Relaxed surfaces of GeSnP4 (Pbam)

Miller indices refer to the conventional cell with roughly a = 15.2 Å, b = 10.7 Å, c = 3.6 Å. A slab's termination, or an adsorbate's site, needn't be the most stable one. Unless it was free, the lattice is the bulk crystal's, which may come from another functional.

A (100) slab (4 Ge, 16 P and 4 Sn atoms), relaxed in r2SCAN:
24
Lattice="3.5913 0 0 0 10.8767 0 0 0 27.3029" pbc="T T F"
P 1.796 2.568 7.152
P 0 6.286 7.69
P 0 1.538 8.153
Sn 1.796 4.76 8.471
P 1.796 9.289 8.985
Ge 0 7.853 9.432
Ge 0 2.444 10.395
P 1.796 3.878 10.85
Sn 1.796 10.178 11.364
P 0 6.949 11.673
P 0 0.848 12.112
P 1.796 7.98 12.676
P 1.796 2.896 14.627
P 0 10.029 15.191
P 0 3.928 15.63
Sn 1.796 0.699 15.939
P 1.796 6.999 16.453
Ge 0 8.433 16.908
Ge 0 3.024 17.87
P 1.796 1.588 18.318
Sn 1.796 6.117 18.832
P 0 9.338 19.15
P 0 4.591 19.613
P 1.796 8.309 20.151
